Relaxed structures: F-43m BP(110) on F-43m TaRuSb(110)

6 cells of BP(110) on 3 of TaRuSb(110), with [1-11] along [1-1-2]; the film is strained by −4.1% and −4.1% in the plane and +1.5% along its normal. The learned potential PET-MAD placed the film on the substrate, for up to three pairs of terminations. DFT then relaxed up to 6 Å on each side of the interface, with the rest of the substrate held and the rest of the film rigid, and the same atoms of each slab alone.

The interface (84 B, 84 P, 33 Ru, 33 Sb and 33 Ta atoms), relaxed in r2SCAN+rVV10:
267
Lattice="4.342 6.1405 0 -8.684 6.1405 0 0 0 60.48" pbc="T T F"
Sb 0.003 2.966 7.642
Sb -4.339 9.106 7.642
Sb 0.003 9.106 7.642
Ru -6.508 4.646 7.953
Ru -2.166 4.646 7.953
Ru 2.176 4.646 7.953
Ta -8.682 6.138 7.954
Ta -4.34 6.138 7.954
Ta 0.002 6.138 7.954
Ta -2.169 3.086 9.924
Ta 2.173 3.086 9.924
Ta -2.169 9.227 9.924
Ru 0 1.496 9.994
Sb -6.513 6.159 10.049
Sb -2.171 6.159 10.049
Sb 2.171 6.159 10.049
Ru -4.342 7.636 9.994
Ru 0 7.636 9.994
Sb 0 3.068 12.137
Sb -4.342 9.208 12.137
Sb 0 9.208 12.137
Ru -6.513 4.607 12.171
Ru -2.171 4.607 12.171
Ru 2.171 4.607 12.171
Ta -4.34 6.13 12.183
Ta 0.002 6.13 12.183
Ta -4.34 12.27 12.183
Ru 0 1.535 14.321
Ta -2.171 3.07 14.321
Ta 2.171 3.07 14.321
Sb -6.513 6.141 14.321
Sb -2.171 6.141 14.321
Sb 2.171 6.141 14.321
Ru -4.342 7.676 14.321
Ru 0 7.676 14.321
Ta -2.171 9.211 14.321
Ta 0 0 16.492
Sb -4.342 3.07 16.492
Sb 0 3.07 16.492
Ru -6.513 4.605 16.492
Ru -2.171 4.605 16.492
Ru 2.171 4.605 16.492
Ta -4.342 6.141 16.492
Ta 0 6.141 16.492
Sb -4.342 9.211 16.492
Ru 0 1.535 18.663
Ta -2.171 3.07 18.663
Ta 2.171 3.07 18.663
Sb -6.513 6.141 18.663
Sb -2.171 6.141 18.663
Sb 2.171 6.141 18.663
Ru -4.342 7.676 18.663
Ru 0 7.676 18.663
Ta -2.171 9.211 18.663
Ta 0 0 20.834
Sb -4.342 3.07 20.834
Sb 0 3.07 20.834
Ru -6.513 4.605 20.834
Ru -2.171 4.605 20.834
Ru 2.171 4.605 20.834
Ta -4.342 6.141 20.834
Ta 0 6.141 20.834
Sb -4.342 9.211 20.834
Ru 0 1.535 23.005
Ta -2.171 3.07 23.005
Ta 2.171 3.07 23.005
Sb -6.513 6.141 23.005
Sb -2.171 6.141 23.005
Sb 2.171 6.141 23.005
Ru -4.342 7.676 23.005
Ru 0 7.676 23.005
Ta -2.171 9.211 23.005
Sb -0.007 3.098 25.132
Sb -4.327 9.218 25.147
Ru -6.503 4.611 25.207
Ru -2.187 4.606 25.176
Ru 2.179 4.604 25.203
Ta -4.35 6.139 25.179
Ta 0.019 6.14 25.19
Ta 4.342 6.139 25.174
Sb -0.018 9.199 25.176
Ru -0.005 1.53 27.201
Ta -2.226 3.057 27.312
Sb -2.119 6.141 27.324
Ru -4.322 7.687 27.309
Ta -6.484 9.214 27.305
Sb -6.556 6.148 27.413
Sb 2.225 6.116 27.428
Ru 0.039 7.66 27.361
Ta -2.206 9.271 27.377
Sb -0.021 3.23 29.103
Ta -4.199 6.101 29.426
Sb -4.335 9.106 29.507
Sb -0.159 9.252 29.457
Ru -2.242 4.617 29.588
Ru -6.612 4.711 29.617
Ru 2.082 4.648 29.668
Ta 0.052 6.241 29.667
Ta 0.02 0.434 29.88
P -2.102 6.474 31.305
B -2.299 3.088 31.427
B -3.927 7.31 31.362
B -0.861 8.063 31.426
P -0.498 2.389 31.612
B 0.569 4.055 31.613
B 3.343 5.245 31.58
P -5.201 5.732 31.558
B -6.977 6.392 31.582
P 0.979 7.588 31.564
P -3.494 10.86 31.626
P 2.361 3.644 31.733
P -1.314 9.155 33.035
P -2.757 4.075 33.061
B -4.604 4.622 33.072
P 0.113 5.149 33.122
B -1.726 5.668 33.093
P -4.186 8.154 33.108
P 3.044 6.168 33.243
B 1.236 6.675 33.225
B -5.988 8.671 33.232
B -3.123 9.729 33.154
B -0.259 1.594 33.331
P -7.156 7.204 33.276
P -2.032 6.643 34.749
B -3.845 7.154 34.749
B -0.967 8.216 34.74
B -2.443 3.132 34.77
P 2.304 3.593 34.811
B 0.475 4.145 34.777
B 3.395 5.132 34.82
P -4.932 5.593 34.758
B -6.744 6.143 34.816
P 0.852 7.691 34.799
P -3.475 10.721 34.804
P -0.624 2.608 34.854
B -0.245 1.571 36.434
P -2.777 4.104 36.406
B -4.59 4.629 36.407
P 0.132 5.13 36.408
B -1.689 5.659 36.4
P 3.025 6.15 36.424
B 1.203 6.689 36.419
P -7.111 7.158 36.423
P -4.211 8.17 36.388
B -6.03 8.713 36.419
P -1.32 9.203 36.394
B -3.135 9.73 36.418
P -0.597 2.558 38.034
B -2.417 3.097 38.035
P 2.298 3.581 38.034
B 0.478 4.121 38.035
B 3.373 5.144 38.035
P -4.939 5.628 38.034
B -6.759 6.168 38.035
P -2.044 6.651 38.034
B -3.864 7.191 38.035
P 0.85 7.675 38.034
B -0.969 8.214 38.035
P -3.492 10.745 38.034
B -0.246 1.562 39.66
P -2.768 4.093 39.659
B -4.588 4.633 39.66
P 0.127 5.116 39.659
B -1.693 5.656 39.66
P 3.021 6.14 39.659
B 1.202 6.679 39.66
P -7.11 7.163 39.659
P -4.215 8.186 39.659
B -6.035 8.726 39.66
P -1.321 9.21 39.659
B -3.14 9.75 39.66
P -0.597 2.558 41.285
B -2.417 3.097 41.285
P 2.298 3.581 41.285
B 0.478 4.121 41.285
B 3.373 5.144 41.285
P -4.939 5.628 41.285
B -6.759 6.168 41.285
P -2.044 6.651 41.285
B -3.864 7.191 41.285
P 0.85 7.675 41.285
B -0.969 8.214 41.285
P -3.492 10.745 41.285
B -0.246 1.562 42.91
P -2.768 4.093 42.91
B -4.588 4.633 42.91
P 0.127 5.116 42.91
B -1.693 5.656 42.91
P 3.021 6.14 42.91
B 1.202 6.679 42.91
P -7.11 7.163 42.91
P -4.215 8.186 42.91
B -6.035 8.726 42.91
P -1.321 9.21 42.91
B -3.14 9.75 42.91
P -0.597 2.558 44.535
B -2.417 3.097 44.535
P 2.298 3.581 44.535
B 0.478 4.121 44.535
B 3.373 5.144 44.535
P -4.939 5.628 44.535
B -6.759 6.168 44.535
P -2.044 6.651 44.535
B -3.864 7.191 44.535
P 0.85 7.675 44.535
B -0.969 8.214 44.535
P -3.492 10.745 44.535
B -0.246 1.562 46.16
P -2.768 4.093 46.16
B -4.588 4.633 46.16
P 0.127 5.116 46.16
B -1.693 5.656 46.16
P 3.021 6.14 46.16
B 1.202 6.679 46.16
P -7.11 7.163 46.16
P -4.215 8.186 46.16
B -6.035 8.726 46.16
P -1.321 9.21 46.16
B -3.14 9.75 46.16
P -0.597 2.558 47.785
B -2.417 3.097 47.785
P 2.298 3.581 47.785
B 0.478 4.121 47.785
B 3.373 5.144 47.785
P -4.939 5.628 47.785
B -6.759 6.168 47.785
P -2.044 6.651 47.785
B -3.864 7.191 47.785
P 0.85 7.675 47.785
B -0.969 8.214 47.785
P -3.492 10.745 47.785
B -0.245 1.562 49.394
P -2.766 4.088 49.42
B -4.587 4.632 49.394
P 0.129 5.112 49.42
B -1.692 5.656 49.394
P 3.023 6.135 49.42
B 1.203 6.679 49.394
P -7.108 7.159 49.42
P -4.213 8.182 49.42
B -6.034 8.726 49.394
P -1.319 9.205 49.42
B -3.139 9.749 49.394
P -0.599 2.561 51.03
P 2.295 3.585 51.03
P -4.941 5.632 51.03
P -2.047 6.655 51.03
P 0.848 7.678 51.03
P -3.494 10.749 51.03
B -2.417 3.095 51.071
B 0.477 4.119 51.071
B 3.372 5.142 51.071
B -6.76 6.166 51.071
B -3.865 7.189 51.071
B -0.97 8.213 51.071
B -0.151 1.3 52.351
B -4.493 4.37 52.351
B -1.598 5.393 52.351
B 1.296 6.417 52.351
B -5.941 8.463 52.351
B -3.046 9.487 52.351
P -2.731 3.99 52.872
P 0.164 5.013 52.872
P 3.059 6.036 52.872
P -7.073 7.06 52.872
P -4.178 8.083 52.872
P -1.283 9.107 52.872

The strained slab of F-43m BP(110) alone (84 B and 84 P atoms), relaxed in r2SCAN+rVV10:
168
Lattice="4.342 6.1405 0 -8.684 6.1405 0 0 0 34.56" pbc="T T F"
P -0.292 2.392 6.491
P -4.634 5.462 6.491
P -1.74 6.486 6.491
P 1.155 7.51 6.491
P -6.081 9.556 6.491
P -3.187 10.58 6.491
B -2.057 2.779 7.021
B 0.838 3.803 7.021
B -6.399 5.849 7.022
B -3.505 6.873 7.021
B -0.61 7.896 7.022
B -4.952 10.967 7.022
B 0.017 1.518 8.316
P -2.508 4.052 8.343
B -4.326 4.588 8.316
P 0.387 5.076 8.343
B -1.431 5.611 8.316
P 3.282 6.1 8.343
B 1.464 6.635 8.316
P -6.85 7.123 8.343
P -3.955 8.146 8.343
B -5.773 8.682 8.316
P -1.061 9.169 8.343
B -2.878 9.705 8.316
P -0.336 2.516 9.954
B -2.155 3.055 9.986
B 0.739 4.078 9.986
P -4.678 5.587 9.954
B -6.498 6.126 9.986
P -1.783 6.61 9.954
B -3.603 7.149 9.986
P 1.111 7.633 9.954
B -0.708 8.172 9.986
P -6.126 9.68 9.954
P -3.231 10.704 9.954
B -5.05 11.242 9.986
B 0.014 1.523 11.59
P -2.509 4.057 11.598
B -4.327 4.594 11.589
P 0.385 5.08 11.598
B -1.433 5.617 11.589
P 3.28 6.104 11.598
B 1.462 6.641 11.59
P -6.851 7.128 11.598
P -3.956 8.151 11.598
B -5.775 8.687 11.59
P -1.061 9.175 11.598
B -2.88 9.711 11.59
P -0.338 2.52 13.216
B -2.157 3.059 13.216
B 0.738 4.083 13.216
P -4.68 5.59 13.216
B -6.499 6.13 13.216
P -1.785 6.613 13.216
B -3.605 7.153 13.216
P 1.11 7.637 13.216
B -0.71 8.177 13.216
P -6.127 9.684 13.216
P -3.232 10.707 13.216
B -5.052 11.247 13.216
B 0.014 1.524 14.841
P -2.509 4.055 14.841
B -4.328 4.595 14.841
P 0.386 5.078 14.841
B -1.434 5.618 14.841
P 3.281 6.102 14.841
B 1.461 6.641 14.841
P -6.851 7.125 14.841
P -3.956 8.149 14.841
B -5.776 8.688 14.841
P -1.061 9.172 14.841
B -2.881 9.712 14.841
P -0.338 2.52 16.466
B -2.157 3.059 16.466
B 0.738 4.083 16.466
P -4.68 5.59 16.466
B -6.499 6.13 16.466
P -1.785 6.613 16.466
B -3.605 7.153 16.466
P 1.11 7.637 16.466
B -0.71 8.177 16.466
P -6.127 9.684 16.466
P -3.232 10.707 16.466
B -5.052 11.247 16.466
B 0.014 1.524 18.092
P -2.509 4.055 18.091
B -4.328 4.595 18.092
P 0.386 5.078 18.091
B -1.434 5.618 18.092
P 3.281 6.102 18.091
B 1.461 6.641 18.092
P -6.851 7.125 18.091
P -3.956 8.149 18.091
B -5.776 8.688 18.092
P -1.061 9.172 18.091
B -2.881 9.712 18.092
P -0.338 2.52 19.716
B -2.157 3.059 19.717
B 0.738 4.083 19.717
P -4.68 5.59 19.716
B -6.499 6.13 19.717
P -1.785 6.613 19.716
B -3.605 7.153 19.717
P 1.11 7.637 19.716
B -0.71 8.177 19.717
P -6.127 9.684 19.716
P -3.232 10.707 19.716
B -5.052 11.247 19.717
B 0.014 1.524 21.342
P -2.509 4.055 21.341
B -4.328 4.595 21.342
P 0.386 5.078 21.341
B -1.434 5.618 21.342
P 3.281 6.102 21.341
B 1.461 6.641 21.342
P -6.851 7.125 21.341
P -3.956 8.149 21.341
B -5.776 8.688 21.342
P -1.061 9.172 21.341
B -2.881 9.712 21.342
P -0.338 2.52 22.967
B -2.157 3.059 22.967
B 0.738 4.083 22.967
P -4.68 5.59 22.967
B -6.499 6.13 22.967
P -1.785 6.613 22.967
B -3.605 7.153 22.967
P 1.11 7.637 22.967
B -0.71 8.177 22.967
P -6.127 9.684 22.967
P -3.232 10.707 22.967
B -5.052 11.247 22.967
B 0.015 1.524 24.576
P -2.507 4.05 24.602
B -4.327 4.595 24.576
P 0.388 5.074 24.602
B -1.433 5.618 24.576
P 3.283 6.097 24.602
B 1.462 6.641 24.576
P -6.849 7.121 24.602
P -3.954 8.144 24.602
B -5.775 8.688 24.576
P -1.059 9.167 24.602
B -2.88 9.712 24.576
P -0.34 2.523 26.212
P -4.682 5.594 26.212
P -1.787 6.617 26.212
P 1.107 7.641 26.212
P -6.129 9.687 26.212
P -3.235 10.711 26.212
B -2.158 3.058 26.252
B 0.737 4.081 26.252
B -6.5 6.128 26.252
B -3.605 7.151 26.252
B -0.711 8.175 26.252
B -5.053 11.245 26.252
B 0.108 1.262 27.533
B -4.234 4.332 27.533
B -1.339 5.355 27.533
B 1.556 6.379 27.533
B -5.681 8.426 27.533
B -2.786 9.449 27.533
P -2.471 3.952 28.053
P 0.423 4.975 28.053
P 3.318 5.998 28.053
P -6.813 7.022 28.053
P -3.918 8.045 28.053
P -1.024 9.069 28.053
